Relaxed structures: F-43m GaP(110) on Fm-3m Na2O(110)

1 cell of GaP(110) on 1 of Na2O(110), with [1-10] along [1-10]; the film is strained by +0.5% and +0.5% in the plane and −0.1% along its normal. The learned potential PET-MAD placed the film on the substrate, for up to three pairs of terminations. DFT then relaxed up to 6 Å on each side of the interface, with the rest of the substrate held and the rest of the film rigid, and the same atoms of each slab alone.

The interface (10 Ga, 20 Na, 10 O and 10 P atoms), relaxed in r2SCAN+rVV10:
50
Lattice="3.8615 0 0 0 5.461 0 0 0 50.4" pbc="T T F"
Na 0.003 1.464 6.811
Na 0.002 3.99 6.814
O 1.933 2.729 6.966
O 0 5.46 8.702
Na 1.932 1.36 8.787
Na 1.931 4.098 8.786
Na 0 1.367 10.697
O 1.932 2.73 10.715
Na 0 4.093 10.697
O 0 0 12.617
Na 1.931 1.365 12.617
Na 1.931 4.096 12.617
Na 0 1.365 14.548
O 1.931 2.731 14.548
Na 0 4.096 14.548
O 0 0 16.478
Na 1.931 1.365 16.478
Na 1.931 4.096 16.478
Na 0 1.365 18.409
O 1.931 2.731 18.409
Na 0 4.096 18.409
Na 1.93 1.331 20.282
Na 1.93 4.069 20.388
O 3.861 5.44 20.357
Na 3.86 1.387 22.156
O 1.929 2.661 22.205
Na 3.86 4.021 22.46
Na 1.928 1.165 23.885
O 3.858 5.38 24.338
Na 1.928 4.067 24.788
Ga 3.857 0.581 26.19
P 1.926 1.877 26.347
P 3.855 4.547 28.089
Ga 1.924 3.199 28.247
Ga 3.854 0.448 30.047
P 1.924 1.804 30.112
Ga 1.923 3.191 31.995
P 3.855 4.551 31.996
Ga 3.854 0.46 33.914
P 1.924 1.821 33.915
Ga 1.923 3.191 35.833
P 3.855 4.551 35.834
Ga 3.854 0.46 37.752
P 1.924 1.821 37.753
Ga 1.927 3.207 39.647
P 3.858 4.576 39.684
P 1.929 1.822 41.574
Ga 3.861 0.464 41.655
Ga 1.924 3.575 43.1
P 3.856 4.708 43.695

The strained slab of F-43m GaP(110) alone (10 Ga and 10 P atoms), relaxed in r2SCAN+rVV10:
20
Lattice="3.8615 0 0 0 5.461 0 0 0 30.72" pbc="T T F"
P 1.918 1.933 6.539
Ga 3.848 0.801 7.135
Ga 1.923 3.151 8.579
P 3.853 4.508 8.661
P 1.919 1.801 10.55
Ga 3.85 0.433 10.588
Ga 1.915 3.146 12.481
P 3.847 4.507 12.482
Ga 3.846 0.416 14.4
P 1.917 1.777 14.401
Ga 1.915 3.146 16.319
P 3.847 4.507 16.32
Ga 3.846 0.416 18.238
P 1.917 1.777 18.239
Ga 1.92 3.163 20.133
P 3.85 4.532 20.17
Ga 3.853 0.42 22.141
P 1.922 1.778 22.06
Ga 1.917 3.531 23.586
P 3.849 4.663 24.181
